Relaxed crystal structures

Ti9Fe2Ru18B8 (P4/mbm), relaxed in r2SCAN:
{"group": "P4/mbm", "cell": {"a": 17.518, "c": 2.979}, "sites": [["Ti", "2a", 0, 0, 0], ["Ti", "4g", 0.1725, 0.6725, 0], ["Ti", "4g", 0.3026, 0.8026, 0], ["Ti", "8i", 0.0358, 0.8126, 0], ["Fe", "4g", 0.0512, 0.5512, 0], ["Ru", "4h", 0.4203, 0.9203, 0.5], ["Ru", "8j", 0.0521, 0.6708, 0.5], ["Ru", "8j", 0.0685, 0.0989, 0.5], ["Ru", "8j", 0.081, 0.2555, 0.5], ["Ru", "8j", 0.1685, 0.7899, 0.5], ["B", "8i", 0.0372, 0.3361, 0], ["B", "8i", 0.1205, 0.1703, 0]]}

Ti2FeB6 (P6/mmm), relaxed in r2SCAN:
{"group": "P6/mmm", "cell": {"a": 3.02, "c": 9.296}, "sites": [["Fe", "1a", 0, 0, 0], ["Ti", "2e", 0, 0, 0.3253], ["B", "4h", "1/3", "2/3", 0.1582], ["B", "2d", "1/3", "2/3", 0.5]]}

TiFe2Ir3 (P-3m1), relaxed in r2SCAN:
{"group": "P-3m1", "cell": {"a": 5.44, "c": 6.494}, "sites": [["Fe", "1a", 0, 0, 0], ["Fe", "3e", 0.5, 0, 0], ["Ti", "2d", "1/3", "2/3", 0.3599], ["Ir", "6i", 0.8343, 0.1657, 0.3175]]}

TiFeAs2 (P-3m1), relaxed in r2SCAN:
{"group": "P-3m1", "cell": {"a": 3.656, "c": 5.732}, "sites": [["Fe", "1a", 0, 0, 0], ["Ti", "1b", 0, 0, 0.5], ["As", "2d", "1/3", "2/3", 0.2347]]}

Ti3Mn3FePd9 (P-3m1), relaxed in r2SCAN:
{"group": "P-3m1", "cell": {"a": 5.497, "c": 9.018}, "sites": [["Fe", "1a", 0, 0, 0], ["Mn", "3e", 0.5, 0, 0], ["Ti", "2d", "1/3", "2/3", 0.2624], ["Pd", "6i", 0.8337, 0.1663, 0.2444], ["Ti", "1b", 0, 0, 0.5], ["Pd", "3f", 0.5, 0, 0.5]]}

TiFeAs2 (P-3m1), relaxed in r2SCAN:
{"group": "P-3m1", "cell": {"a": 3.861, "c": 11.602}, "sites": [["Ti", "1a", 0, 0, 0], ["Ti", "1b", 0, 0, 0.5], ["As", "2d", "1/3", "2/3", 0.1199], ["Fe", "2d", "1/3", "2/3", 0.3244], ["As", "2d", "2/3", "1/3", 0.373]]}

ScTiMn3Fe (C2/m), relaxed in r2SCAN:
{"group": "C2/m", "cell": {"a": 8.386, "b": 5.162, "c": 8.174, "beta": 90.21}, "sites": [["Sc", "4i", 0.3358, 0, 0.4329], ["Ti", "4i", 0.3348, 0, 0.0574], ["Mn", "4i", 0.1604, 0, 0.7551], ["Mn", "8j", 0.0951, 0.2508, 0.2397], ["Fe", "2a", 0, 0, 0], ["Fe", "2c", 0, 0, 0.5]]}

TiFeOs2 (Fm-3m), relaxed in r2SCAN:
{"group": "Fm-3m", "cell": {"a": 6.069}, "sites": [["Fe", "4a", 0, 0, 0], ["Ti", "4b", 0.5, 0.5, 0.5], ["Os", "8c", 0.25, 0.25, 0.25]]}

Ti2MnFeRu4 (P4/mmm), relaxed in r2SCAN:
{"group": "P4/mmm", "cell": {"a": 4.28, "c": 6.048}, "sites": [["Fe", "1a", 0, 0, 0], ["Ti", "1c", 0.5, 0.5, 0], ["Ti", "1b", 0, 0, 0.5], ["Mn", "1d", 0.5, 0.5, 0.5], ["Ru", "4i", 0, 0.5, 0.2474]]}

TiVFe2Ru4 (P4/mmm), relaxed in r2SCAN:
{"group": "P4/mmm", "cell": {"a": 4.246, "c": 6.01}, "sites": [["Fe", "1a", 0, 0, 0], ["V", "1c", 0.5, 0.5, 0], ["Ti", "1b", 0, 0, 0.5], ["Fe", "1d", 0.5, 0.5, 0.5], ["Ru", "4i", 0, 0.5, 0.2457]]}
